Relaxed structures from a DFT study of B on Al's site next to B on Al's site in AlN (P63mc)

They can include metastable forms and reference structures, such as a clean host or a free molecule. Learned potentials proposed many of the starting structures, and made any amorphous part.

A periodic cell (Al148B2N150), relaxed in DD-r2SCAN (23.6% exact exchange):
300
Lattice="15.468 0 0 -7.734 13.3956 0 0 0 14.8518" pbc="T T T"
Al 9.292 1.728 0.011
Al 12.346 1.716 0.012
Al -0.008 1.782 0.001
Al 3.093 1.782 -0.001
Al 6.194 1.774 0.005
Al -1.557 4.453 -0.001
Al 1.542 4.468 -0.001
Al 4.64 4.466 0
Al 10.825 4.45 0.003
Al -3.093 7.146 0
Al 9.278 7.144 0.001
Al 0.011 7.169 0.001
Al 3.085 7.157 0.005
Al -4.64 9.824 0
Al -1.534 9.832 0.005
Al 7.719 9.83 0.003
Al 1.59 9.918 0.04
Al 4.595 9.864 0.011
Al -6.204 12.501 -0.001
Al -3.067 12.501 0.001
Al 0.102 12.494 0.041
B 3.024 12.464 0.047
Al 6.112 12.514 0.012
N 2.919 12.403 1.763
N -0.007 1.783 1.892
N 3.098 1.781 1.892
N 6.211 1.753 1.895
N 9.277 1.783 1.887
N 12.35 1.752 1.893
N -1.552 4.465 1.89
N 1.544 4.473 1.892
N 4.641 4.467 1.892
N 7.735 4.461 1.888
N 10.825 4.462 1.89
N -3.094 7.146 1.89
N 6.183 7.149 1.888
N 9.28 7.145 1.891
N 0.014 7.186 1.892
N 3.076 7.183 1.895
N -4.64 9.824 1.89
N -1.549 9.823 1.888
N 4.635 9.823 1.887
N 7.729 9.825 1.89
N 1.546 10.034 1.948
N 0.182 12.398 1.948
N -6.191 12.499 1.89
N -3.051 12.495 1.892
N 6.145 12.5 1.893
Al 10.785 0.824 2.417
B 1.545 11.609 2.442
Al 4.559 11.609 2.417
Al 1.545 0.892 2.475
Al 4.65 0.886 2.476
Al 7.775 0.85 2.476
Al 13.91 0.887 2.475
Al -0.003 3.572 2.475
Al 3.092 3.572 2.475
Al 6.193 3.559 2.472
Al 9.281 3.565 2.472
Al 12.365 3.554 2.468
Al 7.73 6.25 2.471
Al 10.828 6.249 2.474
Al -1.54 6.264 2.469
Al 1.545 6.265 2.476
Al 4.631 6.265 2.472
Al -3.093 8.932 2.475
Al 6.18 8.936 2.472
Al 9.278 8.933 2.474
Al 0.016 8.991 2.472
Al 3.076 8.988 2.476
Al -4.627 11.611 2.469
Al -1.487 11.595 2.472
Al 7.713 11.612 2.468
N 1.568 11.622 4.12
N 10.822 0.879 4.321
N 4.624 11.613 4.321
N 1.545 0.893 4.366
N 4.641 0.892 4.365
N 7.737 0.892 4.355
N 13.92 0.893 4.361
N -0.001 3.572 4.366
N 3.092 3.572 4.366
N 6.187 3.569 4.363
N 9.281 3.571 4.362
N 12.372 3.568 4.36
N -1.544 6.254 4.362
N 1.545 6.254 4.365
N 4.637 6.254 4.363
N 7.731 6.251 4.365
N 10.827 6.251 4.366
N -3.094 8.931 4.366
N 0.001 8.94 4.356
N 3.094 8.935 4.355
N 6.186 8.932 4.362
N 9.279 8.932 4.366
N -4.637 11.612 4.362
N -1.539 11.607 4.356
N 7.728 11.611 4.36
Al 3.094 1.785 4.95
Al 6.191 1.781 4.945
Al 9.286 1.782 4.93
Al 12.365 1.776 4.928
Al -1.55 4.465 4.946
Al 1.545 4.467 4.95
Al 4.64 4.466 4.947
Al 7.734 4.463 4.949
Al 10.827 4.463 4.948
Al -3.093 7.144 4.949
Al 6.185 7.147 4.949
Al 9.279 7.144 4.949
Al 0.001 7.153 4.944
Al 3.091 7.152 4.945
Al -4.641 9.825 4.949
Al -1.547 9.824 4.946
Al 4.638 9.832 4.93
Al 7.731 9.825 4.948
Al 1.551 9.856 4.874
Al -6.19 12.501 4.946
Al -3.086 12.501 4.944
Al 0.03 12.491 4.874
Al 3.076 12.494 4.883
Al 6.173 12.5 4.928
Al -0.004 1.785 4.95
N -0.004 1.785 6.844
N 3.093 1.785 6.842
N 6.19 1.782 6.838
N 9.282 1.785 6.823
N 12.369 1.781 6.824
N -1.55 4.465 6.84
N 1.545 4.467 6.843
N 4.64 4.466 6.841
N 7.734 4.464 6.842
N 10.826 4.463 6.842
N -3.094 7.145 6.842
N 0 7.15 6.837
N 6.185 7.146 6.842
N 9.279 7.144 6.842
N 3.091 7.15 6.838
N -4.641 9.824 6.842
N -1.547 9.824 6.835
N 1.547 9.845 6.787
N 4.64 9.827 6.823
N 7.731 9.825 6.842
N -6.189 12.501 6.84
N -3.089 12.501 6.837
N 0.018 12.493 6.786
N 3.079 12.495 6.789
N 6.18 12.501 6.824
Al 1.544 0.892 7.426
Al 4.642 0.891 7.424
Al 7.741 0.883 7.404
Al 10.823 0.886 7.401
Al 13.913 0.889 7.421
Al -0.003 3.572 7.426
Al 3.093 3.573 7.425
Al 6.187 3.569 7.425
Al 9.28 3.566 7.424
Al 12.372 3.565 7.423
Al 10.827 6.25 7.425
Al -1.546 6.253 7.425
Al 1.545 6.255 7.424
Al 4.637 6.254 7.425
Al 7.732 6.251 7.426
Al -3.092 8.932 7.425
Al 0.008 8.941 7.406
Al 3.088 8.943 7.405
Al 6.181 8.934 7.424
Al 9.279 8.932 7.425
Al -4.639 11.611 7.425
Al -1.534 11.613 7.406
Al 1.546 11.61 7.412
Al 4.632 11.611 7.401
Al 7.726 11.612 7.423
N 1.544 0.892 9.319
N 4.642 0.891 9.318
N 7.739 0.886 9.307
N 10.825 0.889 9.294
N 13.912 0.889 9.321
N -0.003 3.572 9.319
N 3.092 3.572 9.318
N 6.187 3.57 9.318
N 9.28 3.563 9.321
N 12.372 3.564 9.32
N 10.827 6.249 9.319
N -1.546 6.252 9.32
N 1.545 6.254 9.318
N 4.637 6.253 9.318
N 7.731 6.25 9.32
N -3.091 8.933 9.319
N 0.007 8.937 9.307
N 3.089 8.94 9.307
N 6.178 8.935 9.321
N 9.278 8.932 9.319
N -4.64 11.612 9.32
N -1.538 11.614 9.307
N 1.546 11.61 9.298
N 4.635 11.611 9.294
N 7.725 11.613 9.32
Al -0.006 1.783 9.9
Al 3.093 1.785 9.901
Al 6.193 1.781 9.898
Al 9.286 1.774 9.908
Al 12.361 1.776 9.91
Al -1.551 4.463 9.904
Al 1.545 4.467 9.901
Al 4.639 4.466 9.902
Al 7.734 4.462 9.903
Al 10.826 4.461 9.902
Al -3.094 7.145 9.902
Al 6.184 7.148 9.903
Al 9.279 7.144 9.902
Al 0 7.152 9.901
Al 3.091 7.153 9.898
Al -4.641 9.824 9.902
Al -1.541 9.828 9.898
Al 1.548 9.833 9.905
Al 4.632 9.836 9.908
Al 7.729 9.826 9.902
Al -6.192 12.501 9.904
Al -3.087 12.5 9.901
Al 0.008 12.5 9.905
Al 3.094 12.503 9.879
Al 6.171 12.497 9.91
N 3.094 12.504 11.749
N -0.008 1.782 11.793
N 3.093 1.784 11.794
N 6.195 1.78 11.794
N 9.293 1.765 11.814
N 12.351 1.767 11.815
N -1.555 4.462 11.8
N 1.544 4.467 11.794
N 4.64 4.466 11.795
N 7.737 4.46 11.798
N 10.826 4.461 11.795
N -3.094 7.145 11.795
N 9.279 7.144 11.794
N 0 7.157 11.799
N 3.091 7.155 11.794
N 6.183 7.151 11.798
N -4.641 9.824 11.795
N -1.54 9.828 11.797
N 1.55 9.845 11.802
N 4.628 9.846 11.814
N 7.728 9.825 11.795
N -6.195 12.499 11.8
N -3.083 12.497 11.799
N 0.019 12.496 11.802
N 6.159 12.493 11.815
Al 10.822 0.837 12.427
Al 1.542 0.892 12.378
Al 4.643 0.891 12.377
Al 7.737 0.882 12.392
Al 13.913 0.889 12.384
Al -0.004 3.57 12.378
Al 3.091 3.572 12.378
Al 6.187 3.568 12.379
Al 9.284 3.558 12.38
Al 12.366 3.558 12.384
Al 10.826 6.248 12.377
Al -1.546 6.253 12.38
Al 1.546 6.255 12.377
Al 4.636 6.255 12.379
Al 7.732 6.251 12.377
Al -3.09 8.933 12.375
Al 0.012 8.947 12.39
Al 3.085 8.939 12.392
Al 6.176 8.942 12.38
Al 9.277 8.932 12.377
Al -4.639 11.61 12.38
Al -1.527 11.613 12.39
Al 1.588 11.634 12.395
Al 4.588 11.634 12.427
Al 7.716 11.61 12.384
N 1.542 0.892 14.268
N 4.643 0.891 14.268
N 7.735 0.872 14.286
N 13.915 0.89 14.269
N 9.292 3.531 14.271
N 12.357 3.527 14.277
N -0.004 3.57 14.268
N 3.091 3.572 14.269
N 6.188 3.564 14.272
N 7.729 6.249 14.27
N 10.827 6.244 14.269
N -1.541 6.255 14.274
N 1.545 6.256 14.268
N 4.632 6.257 14.272
N -3.084 8.937 14.268
N 3.075 8.943 14.286
N 9.273 8.935 14.269
N 0.041 8.978 14.29
N 6.156 8.962 14.271
N -4.636 11.614 14.274
N -1.486 11.622 14.29
N 7.685 11.618 14.277
N 1.728 11.715 14.299
N 10.812 0.671 14.359
N 4.44 11.708 14.359
Al 7.74 4.451 14.85
Al 6.177 7.158 14.85

A periodic cell (Al148B2N150, charge +1, net moment 1 μB), relaxed in r2SCAN:
300
Lattice="15.5355 0 0 -7.7677 13.4541 0 0 0 14.9367" pbc="T T T"
Al 3.067 1.743 0.01
Al -0.019 1.793 0
Al 9.34 1.835 0.021
Al 12.421 1.795 0.001
Al 4.677 4.417 0.027
Al -1.543 4.488 -0.001
Al 7.815 4.493 0.021
Al 10.899 4.5 0.006
Al -3.099 7.179 0
Al 3.113 7.165 0
Al 6.212 7.169 0.008
Al 9.33 7.187 0
Al -4.631 9.878 0.006
Al -1.596 9.904 0.003
Al 1.528 9.893 0.001
Al 4.652 9.867 0.003
Al 7.767 9.866 0.002
B -3.137 12.489 0.028
Al -6.182 12.561 0
Al -0.129 12.629 0.027
Al 3.074 12.563 0.005
B 6.634 2.045 0.185
N 6.285 1.842 1.653
N -3.104 12.549 1.676
N 0.004 1.794 1.897
N 3.118 1.793 1.881
N 9.337 1.809 1.904
N 12.431 1.796 1.899
N -1.545 4.486 1.899
N 1.563 4.481 1.894
N 4.667 4.48 1.905
N 7.786 4.497 1.905
N 10.886 4.492 1.903
N -3.102 7.177 1.899
N 0.005 7.18 1.896
N 3.112 7.176 1.898
N 6.217 7.176 1.904
N 9.326 7.182 1.898
N -4.655 9.867 1.894
N -1.557 9.868 1.893
N 1.549 9.876 1.897
N 4.658 9.868 1.901
N 7.767 9.867 1.899
N -6.212 12.561 1.889
N -0.015 12.574 1.9
N 3.099 12.563 1.901
N 6.213 12.557 1.896
Al 4.692 0.884 2.335
Al -4.645 11.672 2.429
Al -1.575 11.664 2.435
Al 1.555 0.894 2.484
Al 7.794 0.901 2.463
Al 10.886 0.898 2.499
Al 13.985 0.896 2.49
Al 0.005 3.588 2.489
Al 3.11 3.586 2.489
Al 6.226 3.615 2.466
Al 9.341 3.602 2.506
Al 12.438 3.591 2.494
Al -1.547 6.281 2.49
Al 1.556 6.279 2.487
Al 4.662 6.284 2.492
Al 7.775 6.294 2.499
Al 10.882 6.286 2.495
Al -3.105 8.967 2.489
Al -0.001 8.973 2.486
Al 3.103 8.973 2.488
Al 6.212 8.973 2.493
Al 9.323 8.976 2.488
Al 1.546 11.665 2.485
Al 4.657 11.662 2.489
Al 7.768 11.661 2.484
N 4.697 0.895 4.27
N -4.642 11.675 4.34
N -1.565 11.669 4.342
N 1.562 0.899 4.376
N 7.763 0.913 4.352
N 10.874 0.899 4.394
N 13.985 0.898 4.39
N 0.006 3.588 4.389
N 3.114 3.586 4.38
N 6.221 3.575 4.357
N 9.327 3.593 4.396
N 12.432 3.589 4.393
N -1.55 6.28 4.39
N 1.557 6.277 4.388
N 4.664 6.277 4.39
N 7.77 6.28 4.394
N 10.877 6.282 4.393
N -3.105 8.97 4.383
N 0 8.974 4.385
N 3.104 8.971 4.39
N 6.213 8.97 4.392
N 9.323 8.974 4.386
N 1.548 11.666 4.383
N 4.658 11.663 4.39
N 7.77 11.662 4.383
Al 3.128 1.786 4.936
Al -3.1 12.569 4.947
Al 0.006 1.794 4.977
Al 6.216 1.791 4.964
Al 9.322 1.798 4.979
Al 12.431 1.795 4.985
Al -1.548 4.486 4.981
Al 1.559 4.483 4.98
Al 4.665 4.482 4.971
Al 7.771 4.485 4.979
Al 10.882 4.489 4.988
Al -3.103 7.179 4.982
Al 0.003 7.179 4.98
Al 3.108 7.176 4.982
Al 6.214 7.178 4.986
Al 9.325 7.181 4.985
Al -4.655 9.876 4.96
Al -1.555 9.874 4.963
Al 1.551 9.871 4.98
Al 4.658 9.868 4.982
Al 7.768 9.869 4.979
Al -6.206 12.557 4.957
Al -0.009 12.563 4.953
Al 3.104 12.558 4.984
Al 6.215 12.557 4.979
N 3.118 1.787 6.847
N 0.003 1.792 6.878
N 6.21 1.791 6.862
N 9.314 1.793 6.88
N 12.426 1.793 6.885
N -1.551 4.485 6.882
N 1.56 4.482 6.881
N 4.666 4.48 6.873
N 7.764 4.481 6.88
N 10.873 4.485 6.887
N -3.106 7.179 6.882
N 0.003 7.178 6.881
N 3.109 7.175 6.884
N 6.213 7.173 6.887
N 9.32 7.176 6.884
N -4.66 9.87 6.862
N -1.554 9.873 6.866
N 1.551 9.872 6.883
N 4.658 9.867 6.883
N 7.767 9.866 6.88
N -6.213 12.555 6.859
N -3.107 12.564 6.85
N -0.005 12.564 6.857
N 3.101 12.558 6.886
N 6.212 12.556 6.88
Al -4.663 11.66 7.449
Al 1.56 0.893 7.454
Al 4.659 0.896 7.459
Al 7.762 0.895 7.47
Al 10.87 0.898 7.475
Al 13.982 0.895 7.469
Al 0.003 3.586 7.468
Al 3.113 3.58 7.463
Al 6.214 3.584 7.472
Al 9.319 3.587 7.475
Al 12.43 3.588 7.472
Al -1.551 6.28 7.47
Al 1.555 6.278 7.473
Al 4.66 6.273 7.474
Al 7.767 6.276 7.475
Al 10.876 6.281 7.472
Al -3.107 8.976 7.463
Al -0.003 8.973 7.469
Al 3.104 8.97 7.473
Al 6.212 8.97 7.471
Al 9.323 8.973 7.466
Al -1.552 11.664 7.455
Al 1.543 11.666 7.473
Al 4.657 11.661 7.472
Al 7.769 11.661 7.465
N -4.668 11.654 9.346
N 1.554 0.891 9.363
N 4.653 0.891 9.355
N 7.755 0.896 9.378
N 10.862 0.9 9.38
N 13.976 0.895 9.37
N 0.003 3.586 9.37
N 3.113 3.578 9.374
N 6.213 3.576 9.377
N 9.315 3.585 9.382
N 12.428 3.588 9.372
N -1.552 6.28 9.371
N 1.554 6.276 9.376
N 4.659 6.265 9.382
N 7.765 6.269 9.381
N 10.874 6.279 9.373
N -3.108 8.976 9.37
N -0.006 8.973 9.375
N 3.1 8.969 9.377
N 6.209 8.966 9.373
N 9.321 8.968 9.371
N -1.551 11.663 9.356
N 1.534 11.67 9.383
N 4.652 11.661 9.375
N 7.766 11.66 9.369
Al -3.115 12.545 9.922
Al -0.003 1.79 9.951
Al 3.104 1.783 9.958
Al 6.196 1.783 9.959
Al 9.307 1.791 9.971
Al 12.423 1.794 9.959
Al -1.552 4.485 9.957
Al 1.557 4.48 9.959
Al 4.666 4.473 9.976
Al 7.76 4.477 9.973
Al 10.875 4.485 9.958
Al -3.106 7.178 9.955
Al 0 7.178 9.961
Al 3.107 7.173 9.965
Al 6.211 7.172 9.963
Al 9.32 7.174 9.96
Al -4.664 9.87 9.959
Al -1.557 9.875 9.964
Al 1.547 9.871 9.965
Al 4.656 9.866 9.961
Al 7.764 9.864 9.957
Al -6.212 12.549 9.957
Al -0.018 12.564 9.985
Al 3.097 12.557 9.965
Al 6.21 12.555 9.959
N -3.121 12.532 11.799
N -0.007 1.789 11.853
N 3.107 1.77 11.87
N 6.166 1.765 11.871
N 9.289 1.791 11.888
N 12.415 1.793 11.862
N -1.55 4.485 11.858
N 1.565 4.475 11.864
N 4.683 4.456 11.898
N 7.75 4.463 11.89
N 10.874 4.485 11.86
N -3.105 7.178 11.856
N 0.003 7.182 11.865
N 3.113 7.169 11.87
N 6.21 7.169 11.865
N 9.317 7.172 11.865
N -4.664 9.873 11.869
N -1.56 9.888 11.875
N 1.545 9.88 11.87
N 4.654 9.865 11.863
N 7.762 9.861 11.859
N -6.205 12.543 11.87
N -0.04 12.587 11.919
N 3.088 12.558 11.87
N 6.209 12.552 11.863
Al 4.638 0.823 12.43
Al 1.538 0.886 12.441
Al 10.86 0.897 12.447
Al 13.972 0.894 12.443
Al 0.001 3.583 12.443
Al 3.112 3.564 12.45
Al 12.431 3.589 12.446
Al -1.551 6.28 12.446
Al 1.555 6.275 12.448
Al 7.762 6.273 12.447
Al 10.878 6.282 12.446
Al -3.11 8.969 12.446
Al 6.208 8.967 12.448
Al 9.319 8.972 12.446
Al 4.649 11.66 12.449
Al 7.767 11.654 12.446
Al 7.716 0.936 12.486
Al 6.22 3.526 12.481
Al 9.328 3.594 12.453
Al 4.665 6.263 12.457
Al -0.009 8.98 12.452
Al 3.1 8.971 12.45
Al -4.636 11.666 12.464
Al -1.61 11.679 12.482
Al 1.525 11.676 12.464
N 4.416 0.486 14.342
N 1.522 0.888 14.338
N 10.844 0.903 14.349
N 13.967 0.894 14.344
N 0.008 3.583 14.344
N 12.436 3.589 14.348
N -1.548 6.282 14.346
N 1.558 6.272 14.349
N 10.879 6.287 14.347
N -3.108 8.968 14.343
N 9.335 8.992 14.348
N 7.789 11.659 14.348
N 3.136 3.53 14.35
N 9.344 3.605 14.353
N 4.679 6.223 14.361
N 7.764 6.267 14.351
N -0.028 9.005 14.351
N 3.091 8.974 14.353
N 6.209 8.964 14.35
N -4.515 11.728 14.403
N 1.462 11.72 14.366
N 4.639 11.665 14.351
N -1.755 11.767 14.413
N 7.601 1.077 14.453
N 6.278 3.371 14.453
Al 1.565 4.471 14.933
Al 0 7.19 14.934
Al 6.213 12.554 14.934

A periodic cell (Al148B2N150), relaxed in r2SCAN:
300
Lattice="15.5355 0 0 -7.7677 13.4541 0 0 0 14.9367" pbc="T T T"
Al 9.333 1.736 0.012
Al 12.401 1.725 0.012
Al -0.008 1.79 0.002
Al 3.107 1.79 0
Al 6.221 1.782 0.006
Al -1.564 4.472 0
Al 1.549 4.488 0
Al 4.66 4.485 0.001
Al 7.774 4.471 -0.001
Al 10.872 4.47 0.004
Al -3.107 7.177 0.001
Al 0.011 7.2 0.002
Al 3.099 7.188 0.006
Al 6.204 7.189 -0.001
Al 9.319 7.175 0.002
Al -4.66 9.867 0.001
Al -1.541 9.875 0.006
Al 4.616 9.907 0.012
Al 7.753 9.873 0.004
Al 1.596 9.96 0.041
Al 0.102 12.548 0.041
B 3.037 12.518 0.044
Al -6.231 12.556 0
Al -3.081 12.556 0.002
Al 6.139 12.569 0.012
N 2.933 12.458 1.773
N -0.007 1.791 1.902
N 3.112 1.789 1.902
N 6.238 1.761 1.905
N 9.317 1.792 1.897
N 12.404 1.761 1.903
N -1.559 4.485 1.9
N 1.551 4.493 1.902
N 4.661 4.486 1.902
N 7.769 4.48 1.898
N 10.873 4.481 1.9
N -3.107 7.177 1.9
N 0.014 7.217 1.901
N 3.09 7.214 1.905
N 6.21 7.18 1.898
N 9.32 7.176 1.901
N -4.66 9.867 1.9
N -1.556 9.866 1.898
N 4.656 9.865 1.897
N 7.763 9.867 1.9
N -3.065 12.55 1.901
N -6.217 12.554 1.9
N 6.173 12.554 1.903
N 1.552 10.078 1.958
N 0.182 12.452 1.959
Al 10.833 0.829 2.433
Al 4.58 11.66 2.433
Al 1.552 0.895 2.49
Al 4.671 0.89 2.491
Al 7.808 0.854 2.491
Al 13.97 0.891 2.49
Al -0.003 3.588 2.49
Al 3.106 3.588 2.49
Al 6.22 3.574 2.487
Al 9.321 3.58 2.487
Al 12.419 3.57 2.483
Al -1.547 6.291 2.484
Al 1.551 6.292 2.491
Al 4.651 6.292 2.487
Al 7.763 6.277 2.486
Al 10.875 6.276 2.489
Al -3.106 8.971 2.49
Al 0.016 9.03 2.487
Al 3.09 9.027 2.491
Al 6.207 8.974 2.487
Al 9.318 8.972 2.489
Al -1.494 11.645 2.487
Al -4.647 11.661 2.484
B 1.549 11.659 2.456
Al 7.747 11.662 2.483
N 1.574 11.673 4.143
N 10.869 0.883 4.345
N 4.645 11.664 4.345
N 1.552 0.897 4.39
N 4.661 0.896 4.389
N 7.771 0.896 4.379
N 13.981 0.897 4.385
N -0.001 3.588 4.39
N 3.105 3.588 4.39
N 6.214 3.584 4.387
N 9.321 3.587 4.386
N 12.426 3.584 4.384
N -1.551 6.282 4.386
N 1.552 6.281 4.389
N 4.657 6.281 4.387
N 7.765 6.278 4.388
N 10.875 6.278 4.39
N -3.108 8.97 4.39
N 0.001 8.979 4.38
N 3.107 8.973 4.379
N 6.213 8.971 4.386
N 9.32 8.971 4.39
N -4.658 11.662 4.386
N -1.546 11.657 4.38
N 7.762 11.661 4.384
Al 1.558 9.899 4.903
Al 0.03 12.546 4.903
Al 3.09 12.548 4.911
Al -0.003 1.793 4.979
Al 3.107 1.793 4.979
Al 6.218 1.789 4.974
Al 9.326 1.789 4.959
Al 12.419 1.784 4.957
Al -1.557 4.484 4.975
Al 1.552 4.487 4.979
Al 4.66 4.485 4.976
Al 7.768 4.483 4.978
Al 10.874 4.482 4.977
Al -3.107 7.176 4.978
Al 0.001 7.184 4.973
Al 3.104 7.182 4.974
Al 6.212 7.178 4.978
Al 9.32 7.175 4.978
Al -4.661 9.868 4.978
Al -1.554 9.867 4.975
Al 4.659 9.874 4.959
Al 7.765 9.868 4.977
Al -6.217 12.556 4.975
Al -3.1 12.555 4.973
Al 6.2 12.555 4.957
N 1.554 9.887 6.825
N 0.018 12.548 6.825
N 3.092 12.549 6.827
N -0.004 1.792 6.882
N 3.107 1.793 6.881
N 6.217 1.79 6.876
N 9.323 1.793 6.861
N 12.423 1.789 6.863
N -1.557 4.485 6.879
N 1.552 4.486 6.881
N 4.661 4.485 6.879
N 7.768 4.483 6.88
N 10.874 4.483 6.88
N -3.107 7.176 6.88
N 0 7.181 6.875
N 3.104 7.181 6.876
N 6.212 7.177 6.88
N 9.32 7.176 6.88
N -4.661 9.867 6.88
N -1.554 9.867 6.874
N 4.66 9.869 6.861
N 7.765 9.868 6.88
N -6.216 12.555 6.879
N -3.103 12.556 6.875
N 6.207 12.556 6.863
Al 7.775 0.887 7.448
Al 10.871 0.89 7.444
Al 0.008 8.98 7.45
Al 3.101 8.982 7.448
Al -1.541 11.663 7.45
Al 4.652 11.661 7.444
Al 1.551 0.896 7.469
Al 4.662 0.895 7.467
Al 13.974 0.893 7.464
Al -0.003 3.588 7.469
Al 3.106 3.588 7.468
Al 6.214 3.585 7.468
Al 9.321 3.582 7.467
Al 12.426 3.581 7.466
Al -1.553 6.28 7.469
Al 1.552 6.282 7.467
Al 4.658 6.281 7.468
Al 7.766 6.278 7.47
Al 10.874 6.277 7.468
Al -3.106 8.971 7.468
Al 6.208 8.973 7.467
Al 9.319 8.971 7.469
Al -4.659 11.661 7.469
Al 1.553 11.661 7.454
Al 7.76 11.663 7.466
N 10.872 0.893 9.346
N 1.553 11.661 9.35
N 4.655 11.661 9.346
N 1.551 0.896 9.371
N 4.662 0.895 9.37
N 7.773 0.889 9.36
N 13.973 0.893 9.373
N -0.003 3.587 9.371
N 3.106 3.588 9.37
N 6.214 3.585 9.371
N 9.32 3.579 9.373
N 12.426 3.58 9.372
N -1.552 6.279 9.372
N 1.552 6.282 9.37
N 4.657 6.281 9.371
N 7.765 6.278 9.373
N 10.874 6.277 9.371
N -3.104 8.972 9.371
N 0.007 8.976 9.359
N 3.102 8.979 9.36
N 6.205 8.974 9.373
N 9.318 8.971 9.371
N -4.66 11.662 9.372
N -1.545 11.664 9.359
N 7.759 11.664 9.372
Al 3.107 12.558 9.937
Al -0.006 1.791 9.958
Al 3.106 1.793 9.958
Al 6.22 1.789 9.956
Al 9.327 1.782 9.965
Al 12.416 1.784 9.967
Al -1.558 4.483 9.962
Al 1.551 4.486 9.958
Al 4.66 4.485 9.959
Al 7.768 4.481 9.961
Al 10.873 4.481 9.96
Al -3.107 7.176 9.96
Al 0 7.183 9.959
Al 3.105 7.184 9.956
Al 6.211 7.179 9.961
Al 9.32 7.176 9.959
Al -4.661 9.867 9.96
Al -1.548 9.871 9.956
Al 1.554 9.876 9.962
Al 4.652 9.879 9.965
Al 7.763 9.868 9.96
Al -6.219 12.556 9.962
Al -3.101 12.555 9.959
Al 0.008 12.554 9.962
Al 6.199 12.552 9.967
N 3.108 12.558 11.816
N -0.008 1.79 11.86
N 3.106 1.791 11.86
N 6.222 1.788 11.861
N 9.333 1.773 11.88
N 12.405 1.776 11.881
N -1.562 4.481 11.866
N 1.55 4.487 11.86
N 4.661 4.486 11.862
N 7.771 4.479 11.864
N 10.873 4.48 11.861
N -3.108 7.176 11.861
N 0 7.189 11.866
N 3.105 7.187 11.861
N 6.21 7.182 11.864
N 9.32 7.176 11.861
N -4.661 9.867 11.861
N -1.547 9.871 11.863
N 1.557 9.888 11.869
N 4.648 9.888 11.88
N 7.762 9.868 11.861
N 6.186 12.548 11.881
N -6.222 12.553 11.866
N -3.097 12.552 11.866
N 0.019 12.551 11.869
Al 1.549 0.896 12.45
Al 4.663 0.895 12.449
Al -0.004 3.586 12.449
Al 3.105 3.587 12.449
Al 1.552 6.283 12.449
Al 7.765 6.278 12.449
Al 10.874 6.276 12.448
Al -3.104 8.972 12.447
Al 9.317 8.971 12.448
Al 10.87 0.841 12.497
Al 7.77 0.886 12.464
Al 13.974 0.893 12.455
Al 6.215 3.583 12.451
Al 9.325 3.573 12.452
Al 12.42 3.574 12.456
Al -1.553 6.281 12.451
Al 4.656 6.282 12.451
Al 0.012 8.986 12.462
Al 3.098 8.978 12.464
Al 6.203 8.981 12.452
Al -4.659 11.661 12.451
Al -1.534 11.663 12.462
Al 1.595 11.685 12.467
Al 4.609 11.685 12.497
Al 7.75 11.661 12.456
N 1.549 0.896 14.349
N 4.663 0.894 14.349
N 13.976 0.894 14.35
N -0.004 3.585 14.349
N 3.105 3.587 14.35
N 1.552 6.283 14.348
N 10.874 6.271 14.35
N -3.098 8.976 14.348
N 9.314 8.974 14.35
N 10.86 0.675 14.439
N 7.769 0.876 14.366
N 9.333 3.547 14.352
N 12.411 3.543 14.358
N 6.215 3.579 14.352
N -1.548 6.282 14.354
N 4.653 6.285 14.352
N 7.763 6.277 14.35
N 0.041 9.017 14.37
N 3.089 8.982 14.366
N 6.183 9.001 14.352
N -4.656 11.665 14.354
N -1.493 11.673 14.37
N 7.719 11.669 14.358
N 1.736 11.766 14.38
N 4.46 11.759 14.439
